Relaxed point defects in BaCaPt (I4/mmm)

Each is one defect in a periodic cell, named by the atoms that it adds and removes. Nearby atoms may have rearranged, and its site needn't be the most stable one. Unless it was free, the lattice is the bulk crystal's, which may come from another functional.

One interstitial H atom (Ba4Ca4HPt4), relaxed in PBE with the lattice free:
13
Lattice="4.7625 4.7625 0 4.7608 -4.7607 0 -11.9019 11.9019 -8.3012" pbc="T T T"
Ca -7.12 9.458 -8.231
H -4.766 9.46 -8.231
Ca -4.764 11.813 -8.231
Ca -9.529 11.867 -8.231
Ca -7.173 14.222 -8.231
Pt -2.386 7.079 -6.277
Pt -2.385 11.841 -6.29
Ba -4.766 9.46 -5.244
Ba -0.004 9.46 -5.22
Ba 2.375 2.318 -2.917
Ba 2.376 7.08 -2.941
Pt -0.005 4.699 -1.884
Pt 4.756 4.7 -1.871
